Relaxed structures from a DFT study of the fcc Cu(111) / D513 Cu2Al3(11-20) junction

They can include metastable forms and reference structures, such as a clean host or a free molecule. Learned potentials proposed many of the starting structures, and made any amorphous part.

The stack (45 Al and 130 Cu atoms), relaxed in r2SCAN under constraints:
175
Lattice="8.7206 0 0 -0.0367 12.4474 0 0 0 32" pbc="T T F"
Cu 1.52 0.018 6.5
Cu 5.88 0.018 6.5
Cu 3.696 1.263 6.5
Cu 8.056 1.263 6.5
Cu 1.512 2.507 6.5
Cu 5.873 2.507 6.5
Cu 3.689 3.752 6.5
Cu 8.049 3.752 6.5
Cu 1.505 4.997 6.5
Cu 5.865 4.997 6.5
Cu 3.681 6.242 6.5
Cu 8.042 6.242 6.5
Cu 1.498 7.486 6.5
Cu 5.858 7.486 6.5
Cu 3.674 8.731 6.5
Cu 8.034 8.731 6.5
Cu 1.49 9.976 6.5
Cu 5.851 9.976 6.5
Cu 3.667 11.22 6.5
Cu 8.027 11.22 6.5
Cu 2.96 0.014 8.579
Cu 7.32 0.014 8.579
Cu 0.776 1.259 8.579
Cu 5.136 1.259 8.579
Cu 2.952 2.504 8.579
Cu 7.313 2.504 8.579
Cu 0.769 3.748 8.579
Cu 5.129 3.748 8.579
Cu 2.945 4.993 8.579
Cu 7.305 4.993 8.579
Cu 0.761 6.238 8.579
Cu 5.122 6.238 8.579
Cu 2.938 7.483 8.579
Cu 7.298 7.483 8.579
Cu 0.754 8.727 8.579
Cu 5.114 8.727 8.579
Cu 2.93 9.972 8.579
Cu 7.291 9.972 8.579
Cu 0.747 11.217 8.579
Cu 5.107 11.217 8.579
Cu 0.045 0.006 10.643
Cu 4.399 0.026 10.633
Cu 2.223 1.254 10.647
Cu 6.581 1.281 10.633
Cu 0.047 2.504 10.64
Cu 0.034 4.991 10.647
Cu 2.207 6.233 10.648
Cu 4.378 7.487 10.642
Cu 2.192 8.722 10.641
Cu 6.562 8.719 10.639
Cu 4.381 9.981 10.63
Cu 2.186 11.205 10.64
Cu 6.561 11.226 10.637
Cu 4.396 2.519 10.666
Cu 2.224 3.748 10.666
Cu 6.572 3.763 10.664
Cu 4.396 4.998 10.68
Cu 6.561 6.233 10.665
Cu 0.018 7.475 10.65
Cu 0.011 9.962 10.665
Cu 5.858 0.051 12.667
Cu 8.035 1.238 12.69
Cu 3.672 1.285 12.728
Cu 1.503 2.485 12.731
Cu 8.026 3.725 12.714
Cu 1.467 4.979 12.737
Cu 8.003 6.213 12.74
Cu 3.648 6.259 12.734
Cu 1.457 7.46 12.715
Cu 5.801 7.477 12.727
Cu 7.988 8.696 12.75
Cu 3.634 8.767 12.687
Cu 5.855 9.969 12.675
Cu 3.627 11.229 12.69
Cu 1.463 12.425 12.709
Cu 5.839 2.542 12.753
Cu 3.673 3.776 12.806
Cu 5.821 5.002 12.818
Cu 1.46 9.947 12.75
Cu 8.005 11.185 12.756
Cu 5.123 11.222 14.626
Cu 0.751 1.167 14.742
Cu 2.944 7.599 14.742
Cu 5.025 8.814 14.733
Cu 2.997 0.098 14.782
Cu 5.132 1.28 14.789
Cu 7.285 2.38 14.787
Cu 0.744 3.69 14.794
Cu 7.31 4.851 14.812
Cu 2.849 5.123 14.822
Cu 0.672 6.241 14.848
Cu 7.163 7.403 14.815
Cu 0.709 8.664 14.783
Cu 7.226 12.37 14.774
Cu 2.956 2.592 14.872
Cu 5.036 6.256 14.945
Cu 2.884 10.102 14.891
Cu 0.718 11.171 14.858
Cu 7.281 9.883 14.962
Cu 5.097 3.794 15.162
Al 1.306 2.315 16.779
Al 6.032 8.477 16.842
Al 8.562 12.352 16.827
Al 3.936 1.59 16.948
Al 6.66 5.799 16.891
Al 2.179 6.812 16.871
Cu 8.425 7.659 16.933
Al 1.09 9.696 16.94
Cu 6.343 0.867 16.959
Al 7.328 3.249 17.048
Cu 3.07 4.142 16.98
Cu 0.503 4.897 16.982
Cu 3.568 8.948 16.963
Al 4.763 11.289 16.966
Cu 2.302 11.91 17.018
Al 4.944 4.878 18.793
Cu 8.205 1.498 18.854
Al 0.042 6.31 18.941
Al 7.865 9.132 18.931
Cu 5.333 9.701 18.927
Al 2.916 10.405 18.918
Al 6.742 11.77 18.95
Al 1.994 0.85 19.039
Al 5.734 2.131 18.955
Cu 2.458 5.53 18.995
Cu 6.328 7.056 19.003
Al 3.858 7.571 18.996
Cu 0.532 11.179 18.982
Cu 3.376 2.891 19.077
Al 0.887 3.543 19.092
Al 8.711 0.108 20.988
Cu 6.317 0.799 21.018
Al 7.774 2.914 21.027
Cu 5.292 3.503 21.006
Al 6.691 5.547 21.02
Al 1.993 7.059 21.011
Cu 8.196 7.636 21.004
Al 5.807 8.392 21.022
Cu 3.408 9.11 21.023
Al 0.902 9.673 21.035
Al 4.874 11.207 20.997
Cu 2.351 11.772 21.014
Al 3.821 1.378 21.061
Al 2.903 4.249 21.058
Cu 0.478 4.985 21.059
Al 1.969 0.847 23.083
Cu 8.203 1.449 23.083
Al 5.804 2.155 23.083
Cu 3.405 2.862 23.083
Al 0.919 3.464 23.083
Al 4.863 4.996 23.083
Cu 2.377 5.598 23.083
Al 8.699 6.305 23.083
Cu 6.3 7.011 23.083
Al 3.813 7.613 23.083
Al 7.758 9.145 23.083
Cu 5.272 9.747 23.083
Al 2.873 10.454 23.083
Cu 0.474 11.16 23.083
Al 6.708 11.762 23.083
Al 8.717 0.081 25.12
Cu 6.318 0.787 25.12
Al 3.832 1.389 25.12
Al 7.776 2.921 25.12
Cu 5.29 3.524 25.12
Al 2.891 4.23 25.12
Cu 0.492 4.936 25.12
Al 6.726 5.539 25.12
Al 1.95 7.07 25.12
Cu 8.185 7.673 25.12
Al 5.786 8.379 25.12
Cu 3.387 9.086 25.12
Al 0.9 9.688 25.12
Al 4.845 11.22 25.12
Cu 2.359 11.822 25.12

The stack (48 Al and 132 Cu atoms), relaxed in r2SCAN under constraints:
180
Lattice="8.7206 0 0 -0.0367 12.4474 0 0 0 32" pbc="T T F"
Cu 1.52 0.018 6.5
Cu 5.88 0.018 6.5
Cu 3.696 1.263 6.5
Cu 8.056 1.263 6.5
Cu 1.512 2.507 6.5
Cu 5.873 2.507 6.5
Cu 3.689 3.752 6.5
Cu 8.049 3.752 6.5
Cu 1.505 4.997 6.5
Cu 5.865 4.997 6.5
Cu 3.681 6.242 6.5
Cu 8.042 6.242 6.5
Cu 1.498 7.486 6.5
Cu 5.858 7.486 6.5
Cu 3.674 8.731 6.5
Cu 8.034 8.731 6.5
Cu 1.49 9.976 6.5
Cu 5.851 9.976 6.5
Cu 3.667 11.22 6.5
Cu 8.027 11.22 6.5
Cu 2.96 0.014 8.579
Cu 7.32 0.014 8.579
Cu 0.776 1.259 8.579
Cu 5.136 1.259 8.579
Cu 2.952 2.504 8.579
Cu 7.313 2.504 8.579
Cu 0.769 3.748 8.579
Cu 5.129 3.748 8.579
Cu 2.945 4.993 8.579
Cu 7.305 4.993 8.579
Cu 0.761 6.238 8.579
Cu 5.122 6.238 8.579
Cu 2.938 7.483 8.579
Cu 7.298 7.483 8.579
Cu 0.754 8.727 8.579
Cu 5.114 8.727 8.579
Cu 2.93 9.972 8.579
Cu 7.291 9.972 8.579
Cu 0.747 11.217 8.579
Cu 5.107 11.217 8.579
Cu 4.394 0.015 10.624
Cu 2.188 1.258 10.633
Cu 6.588 1.261 10.636
Cu 4.392 2.518 10.625
Cu 6.578 3.76 10.632
Cu 4.385 5.012 10.638
Cu 6.575 6.242 10.63
Cu 4.372 7.498 10.64
Cu 6.564 8.735 10.635
Cu 6.564 11.208 10.623
Cu 0.033 0.012 10.679
Cu 0.022 2.499 10.675
Cu 2.204 3.745 10.664
Cu 0.031 4.982 10.663
Cu 2.184 6.238 10.663
Cu 0.019 7.482 10.67
Cu 2.189 8.727 10.671
Cu 0.017 9.967 10.668
Cu 4.365 9.983 10.659
Cu 2.18 11.222 10.676
Cu 3.606 1.281 12.626
Cu 5.824 12.424 12.631
Cu 5.857 2.521 12.656
Cu 3.672 3.793 12.704
Cu 5.844 5.004 12.693
Cu 8.026 6.194 12.734
Cu 3.602 6.278 12.705
Cu 5.841 7.479 12.653
Cu 3.625 8.748 12.745
Cu 5.817 9.984 12.706
Cu 1.453 0.022 12.782
Cu 8.011 1.239 12.816
Cu 1.444 2.488 12.759
Cu 7.998 3.72 12.777
Cu 1.469 4.968 12.776
Cu 1.437 7.487 12.796
Cu 7.986 8.711 12.765
Cu 1.453 9.966 12.775
Cu 7.998 11.182 12.762
Cu 3.613 11.251 12.756
Cu 5.067 1.218 14.498
Cu 2.957 2.614 14.714
Cu 5.03 6.258 14.659
Cu 5.154 8.67 14.69
Cu 5.17 3.712 14.769
Cu 7.298 7.334 14.792
Cu 5.031 11.211 14.828
Cu 7.186 12.354 14.814
Cu 2.888 0.124 14.855
Cu 0.689 3.716 14.862
Cu 7.238 4.915 14.874
Cu 2.946 5.071 14.866
Cu 0.744 6.2 14.883
Cu 2.846 7.602 14.915
Cu 0.649 8.793 14.911
Cu 7.195 9.92 14.889
Cu 2.916 10.036 14.859
Cu 0.718 11.235 14.863
Cu 7.25 2.355 14.984
Cu 0.72 1.26 15.058
Al 5.212 1.24 16.809
Al 3.971 3.905 16.846
Al 2.465 1.758 16.868
Al 1.539 4.847 16.927
Al 5.612 6.03 16.95
Al 6.854 8.36 16.875
Al 4.263 8.928 16.853
Al 3.638 11.531 16.949
Al 6.612 3.527 17.028
Al 0.848 7.543 16.995
Al 8.427 10.395 17.025
Al 7.801 0.633 17.064
Cu 7.988 5.651 17.138
Cu 3.239 6.629 17.144
Cu 1.981 9.682 17.149
Cu 6.074 11.06 17.119
Cu 0.212 2.81 17.2
Cu 1.31 12.153 17.171
Cu 2.34 3.312 18.887
Cu 5.211 7.672 18.884
Cu 3.34 0.644 19.042
Al 0.847 1.227 19.122
Cu 7.226 2.076 19.135
Cu 1.354 6.22 19.14
Cu 4.3 10.32 19.119
Al 5.807 0.007 19.207
Al 4.799 2.68 19.191
Cu 6.22 4.86 19.191
Al 3.775 5.438 19.16
Al 7.627 6.921 19.232
Al 2.784 8.288 19.176
Cu 0.389 8.968 19.151
Al 6.747 9.752 19.165
Al 8.627 4.216 19.255
Al 1.817 10.975 19.303
Al 7.625 0.606 21.23
Al 2.899 2.088 21.202
Cu 0.399 2.673 21.209
Al 6.72 3.439 21.197
Cu 4.31 4.159 21.231
Al 1.795 4.748 21.222
Al 5.778 6.281 21.245
Cu 3.283 6.841 21.23
Al 0.893 7.593 21.198
Al 4.679 8.907 21.226
Al 8.67 10.427 21.243
Cu 6.178 11.009 21.24
Al 3.782 11.744 21.155
Cu 1.399 0.018 21.254
Cu 7.205 8.336 21.252
Al 5.778 0.048 23.276
Cu 3.292 0.651 23.276
Al 0.893 1.357 23.276
Cu 7.214 2.063 23.276
Al 4.728 2.666 23.276
Al 8.672 4.197 23.276
Cu 6.186 4.8 23.276
Al 3.787 5.506 23.276
Cu 1.388 6.212 23.276
Al 7.623 6.815 23.276
Al 2.846 8.347 23.276
Cu 0.36 8.949 23.276
Al 6.682 9.655 23.276
Cu 4.283 10.362 23.276
Al 1.797 10.964 23.276
Al 7.641 0.591 25.313
Al 2.865 2.123 25.313
Cu 0.379 2.725 25.313
Al 6.7 3.431 25.313
Cu 4.301 4.138 25.313
Al 1.815 4.74 25.313
Al 5.759 6.272 25.313
Cu 3.273 6.874 25.313
Al 0.874 7.581 25.313
Cu 7.196 8.287 25.313
Al 4.71 8.889 25.313
Al 8.654 10.421 25.313
Cu 6.168 11.023 25.313
Al 3.769 11.73 25.313
Cu 1.37 12.436 25.313

The stack (45 Al and 127 Cu atoms), relaxed in r2SCAN under constraints:
172
Lattice="8.7206 0 0 -0.0367 12.4474 0 0 0 32" pbc="T T F"
Cu 1.52 0.018 6.5
Cu 5.88 0.018 6.5
Cu 3.696 1.263 6.5
Cu 8.056 1.263 6.5
Cu 1.512 2.507 6.5
Cu 5.873 2.507 6.5
Cu 3.689 3.752 6.5
Cu 8.049 3.752 6.5
Cu 1.505 4.997 6.5
Cu 5.865 4.997 6.5
Cu 3.681 6.242 6.5
Cu 8.042 6.242 6.5
Cu 1.498 7.486 6.5
Cu 5.858 7.486 6.5
Cu 3.674 8.731 6.5
Cu 8.034 8.731 6.5
Cu 1.49 9.976 6.5
Cu 5.851 9.976 6.5
Cu 3.667 11.22 6.5
Cu 8.027 11.22 6.5
Cu 2.96 0.014 8.579
Cu 7.32 0.014 8.579
Cu 0.776 1.259 8.579
Cu 5.136 1.259 8.579
Cu 2.952 2.504 8.579
Cu 7.313 2.504 8.579
Cu 0.769 3.748 8.579
Cu 5.129 3.748 8.579
Cu 2.945 4.993 8.579
Cu 7.305 4.993 8.579
Cu 0.761 6.238 8.579
Cu 5.122 6.238 8.579
Cu 2.938 7.483 8.579
Cu 7.298 7.483 8.579
Cu 0.754 8.727 8.579
Cu 5.114 8.727 8.579
Cu 2.93 9.972 8.579
Cu 7.291 9.972 8.579
Cu 0.747 11.217 8.579
Cu 5.107 11.217 8.579
Cu 4.406 0.004 10.647
Cu 0.038 0.056 10.626
Cu 6.577 1.268 10.644
Cu 6.574 3.748 10.644
Cu 4.376 4.965 10.646
Cu 6.568 6.247 10.641
Cu 6.553 8.738 10.634
Cu 0.017 9.998 10.631
Cu 4.359 9.955 10.647
Cu 6.554 11.222 10.633
Cu 2.181 11.251 10.624
Cu 2.226 1.293 10.665
Cu 0.055 2.538 10.666
Cu 4.396 2.49 10.654
Cu 2.199 3.754 10.654
Cu 0.022 5.025 10.661
Cu 2.188 6.241 10.661
Cu 0.005 7.507 10.67
Cu 4.377 7.46 10.66
Cu 2.199 8.719 10.656
Cu 1.432 0.138 12.695
Cu 3.666 1.154 12.746
Cu 8.001 1.377 12.703
Cu 5.827 2.501 12.748
Cu 3.559 3.596 12.725
Cu 8.026 3.828 12.712
Cu 1.453 4.931 12.741
Cu 5.842 5.027 12.67
Cu 3.615 6.129 12.721
Cu 5.863 7.528 12.704
Cu 8.004 8.857 12.731
Cu 1.506 9.992 12.654
Cu 5.787 10.001 12.695
Cu 3.565 11.172 12.695
Cu 8.045 11.306 12.7
Cu 5.838 12.431 12.713
Cu 7.997 6.297 12.805
Cu 1.405 7.491 12.772
Cu 3.642 8.652 12.768
Cu 1.332 2.495 13.863
Cu 5.141 3.899 14.656
Cu 5.087 6.398 14.709
Cu 2.802 7.241 14.741
Cu 0.464 10.112 14.744
Cu 8.578 0.376 14.796
Cu 7.677 2.848 14.846
Cu 2.769 4.575 14.816
Cu 5.211 8.81 14.787
Cu 6.903 10.733 14.772
Cu 4.663 11.476 14.759
Cu 5.985 1.124 14.858
Cu 3.545 2.069 14.933
Cu 0.719 6.01 14.897
Cu 7.662 7.787 14.87
Cu 2.291 12.147 14.873
Cu 2.895 9.726 14.955
Al 7.19 5.236 15.169
Al 1.109 8.33 16.308
Cu 0.653 3.917 16.464
Al 5.758 2.82 16.64
Al 4.141 0.421 16.667
Cu 1.816 1.285 16.697
Al 0.471 11.49 16.736
Cu 4.874 5.248 16.836
Al 6.13 7.438 16.804
Cu 3.649 8.079 16.838
Cu 7.622 9.462 16.791
Al 5.052 10.134 16.814
Cu 6.59 12.143 16.796
Al 8.149 1.645 16.93
Al 2.326 5.805 16.874
Cu 3.222 3.391 17.01
Al 1.323 2.722 18.644
Cu 7.51 3.311 18.729
Al 0.299 5.37 18.68
Cu 1.763 7.457 18.721
Al 6.177 1.192 18.842
Cu 3.655 1.744 18.841
Cu 6.566 5.908 18.798
Al 4.2 6.695 18.774
Al 7.985 7.967 18.78
Al 3.244 9.536 18.821
Cu 0.761 10.033 18.764
Al 7.086 10.819 18.773
Cu 4.656 11.593 18.831
Al 2.14 12.15 18.762
Al 4.986 3.885 18.926
Cu 1.76 1.216 20.782
Al 7.996 1.787 20.819
Cu 0.759 3.87 20.809
Al 7.079 4.598 20.827
Al 2.14 5.934 20.797
Al 6.163 7.442 20.848
Al 1.253 8.741 20.827
Cu 7.587 9.484 20.84
Al 0.328 11.595 20.839
Cu 6.539 12.164 20.849
Al 4.161 0.451 20.867
Al 3.228 3.3 20.888
Cu 4.662 5.369 20.876
Cu 3.649 8.015 20.853
Al 5.076 10.058 20.85
Al 6.151 1.222 22.902
Cu 3.664 1.824 22.902
Al 1.265 2.53 22.902
Cu 7.587 3.237 22.902
Al 5.101 3.839 22.902
Al 0.325 5.371 22.902
Cu 6.559 5.973 22.902
Al 4.16 6.68 22.902
Cu 1.761 7.386 22.902
Al 7.995 7.988 22.902
Al 3.219 9.52 22.902
Cu 0.733 10.122 22.902
Al 7.055 10.829 22.902
Cu 4.656 11.535 22.902
Al 2.17 12.137 22.902
Al 4.178 0.456 24.939
Cu 1.779 1.162 24.939
Al 8.014 1.764 24.939
Al 3.238 3.296 24.939
Cu 0.752 3.899 24.939
Al 7.073 4.605 24.939
Cu 4.674 5.311 24.939
Al 2.188 5.914 24.939
Al 6.132 7.445 24.939
Cu 3.646 8.048 24.939
Al 1.247 8.754 24.939
Cu 7.569 9.461 24.939
Al 5.082 10.063 24.939
Al 0.306 11.595 24.939
Cu 6.541 12.197 24.939

One of the parted halves (100 Cu atoms), relaxed in r2SCAN with the first 40 atoms held:
100
Lattice="8.7206 0 0 -0.0367 12.4474 0 0 0 32" pbc="T T F"
Cu 1.52 0.018 6.5
Cu 5.88 0.018 6.5
Cu 3.696 1.263 6.5
Cu 8.056 1.263 6.5
Cu 1.512 2.507 6.5
Cu 5.873 2.507 6.5
Cu 3.689 3.752 6.5
Cu 8.049 3.752 6.5
Cu 1.505 4.997 6.5
Cu 5.865 4.997 6.5
Cu 3.681 6.242 6.5
Cu 8.042 6.242 6.5
Cu 1.498 7.486 6.5
Cu 5.858 7.486 6.5
Cu 3.674 8.731 6.5
Cu 8.034 8.731 6.5
Cu 1.49 9.976 6.5
Cu 5.851 9.976 6.5
Cu 3.667 11.22 6.5
Cu 8.027 11.22 6.5
Cu 2.96 0.014 8.579
Cu 7.32 0.014 8.579
Cu 0.776 1.259 8.579
Cu 5.136 1.259 8.579
Cu 2.952 2.504 8.579
Cu 7.313 2.504 8.579
Cu 0.769 3.748 8.579
Cu 5.129 3.748 8.579
Cu 2.945 4.993 8.579
Cu 7.305 4.993 8.579
Cu 0.761 6.238 8.579
Cu 5.122 6.238 8.579
Cu 2.938 7.483 8.579
Cu 7.298 7.483 8.579
Cu 0.754 8.727 8.579
Cu 5.114 8.727 8.579
Cu 2.93 9.972 8.579
Cu 7.291 9.972 8.579
Cu 0.747 11.217 8.579
Cu 5.107 11.217 8.579
Cu 0.041 0.009 10.652
Cu 4.401 0.01 10.653
Cu 2.218 1.254 10.653
Cu 6.578 1.254 10.652
Cu 0.034 2.499 10.653
Cu 4.394 2.499 10.653
Cu 2.21 3.744 10.653
Cu 6.57 3.744 10.653
Cu 0.026 4.988 10.653
Cu 4.386 4.989 10.653
Cu 2.202 6.233 10.653
Cu 6.563 6.233 10.653
Cu 0.018 7.478 10.652
Cu 4.379 7.478 10.653
Cu 2.195 8.723 10.653
Cu 6.555 8.723 10.653
Cu 0.011 9.967 10.653
Cu 4.371 9.968 10.653
Cu 2.188 11.212 10.653
Cu 6.548 11.212 10.653
Cu 1.483 0.004 12.726
Cu 5.843 0.005 12.727
Cu 3.659 1.25 12.727
Cu 8.02 1.249 12.727
Cu 1.476 2.494 12.727
Cu 5.836 2.494 12.727
Cu 3.652 3.739 12.728
Cu 8.012 3.739 12.727
Cu 1.468 4.983 12.728
Cu 5.829 4.984 12.727
Cu 3.644 6.228 12.727
Cu 8.005 6.228 12.727
Cu 1.46 7.472 12.727
Cu 5.82 7.473 12.727
Cu 3.637 8.718 12.727
Cu 7.997 8.718 12.727
Cu 1.453 9.962 12.727
Cu 5.814 9.963 12.727
Cu 3.63 11.207 12.727
Cu 7.99 11.207 12.726
Cu 0.736 1.238 14.787
Cu 5.096 1.239 14.788
Cu 2.912 2.483 14.788
Cu 7.273 2.484 14.788
Cu 0.729 3.728 14.789
Cu 5.089 3.728 14.787
Cu 2.905 4.973 14.789
Cu 7.265 4.973 14.787
Cu 0.722 6.218 14.788
Cu 5.081 6.217 14.788
Cu 2.897 7.462 14.787
Cu 7.258 7.462 14.788
Cu 0.713 8.707 14.788
Cu 5.074 8.707 14.788
Cu 2.891 9.952 14.788
Cu 7.251 9.952 14.788
Cu 0.707 11.196 14.787
Cu 5.068 11.197 14.788
Cu 2.883 12.441 14.787
Cu 7.243 12.442 14.788

One of the parted halves (45 Al and 30 Cu atoms), relaxed in r2SCAN with the first 30 atoms held:
75
Lattice="8.7206 0 0 -0.0367 12.4474 0 0 0 32" pbc="T T F"
Al 4.555 0.059 23.102
Al 8.499 1.591 23.102
Cu 6.013 2.193 23.102
Al 3.614 2.899 23.102
Cu 1.215 3.606 23.102
Al 7.449 4.208 23.102
Al 2.673 5.74 23.102
Cu 0.187 6.342 23.102
Al 6.509 7.048 23.102
Cu 4.109 7.755 23.102
Al 1.623 8.357 23.102
Al 5.568 9.889 23.102
Cu 3.082 10.491 23.102
Al 0.683 11.197 23.102
Cu 7.004 11.904 23.102
Cu 0.205 0.118 25.139
Al 6.527 0.825 25.139
Cu 4.128 1.531 25.139
Al 1.642 2.133 25.139
Al 5.586 3.665 25.139
Cu 3.1 4.267 25.139
Al 0.701 4.974 25.139
Cu 7.022 5.68 25.139
Al 4.536 6.282 25.139
Al 8.481 7.814 25.139
Cu 5.995 8.416 25.139
Al 3.596 9.123 25.139
Cu 1.197 9.829 25.139
Al 7.431 10.432 25.139
Al 2.655 11.963 25.139
Al 6.526 0.825 16.79
Al 0.702 4.979 16.789
Al 3.595 9.124 16.79
Al 1.654 2.132 16.919
Al 5.572 3.669 16.919
Al 4.546 6.283 16.916
Al 8.469 7.815 16.917
Al 7.444 10.429 16.919
Al 2.642 11.965 16.917
Cu 0.177 0.043 16.957
Cu 4.154 1.608 16.957
Cu 3.071 4.193 16.957
Cu 7.047 5.757 16.957
Cu 5.968 8.341 16.958
Cu 1.223 9.906 16.957
Al 4.541 0.061 18.92
Al 8.511 1.589 18.921
Al 7.436 4.21 18.919
Al 2.685 5.738 18.922
Al 1.61 8.359 18.92
Al 5.58 9.888 18.92
Cu 6.021 2.143 19.003
Al 3.614 2.901 18.98
Cu 1.205 3.656 19.001
Cu 0.195 6.293 19.005
Al 6.508 7.049 18.98
Cu 4.1 7.805 19.003
Cu 3.09 10.442 19.003
Al 0.683 11.199 18.98
Cu 6.995 11.954 19.003
Cu 0.2 0.099 21.032
Cu 4.133 1.551 21.031
Al 1.622 2.14 21.028
Al 5.606 3.659 21.028
Cu 3.095 4.248 21.032
Cu 7.028 5.7 21.031
Al 4.516 6.289 21.028
Al 8.501 7.809 21.029
Cu 5.989 8.397 21.032
Cu 1.202 9.85 21.032
Al 7.411 10.438 21.028
Al 2.674 11.957 21.029
Al 6.527 0.825 21.053
Al 0.701 4.973 21.054
Al 3.595 9.123 21.053
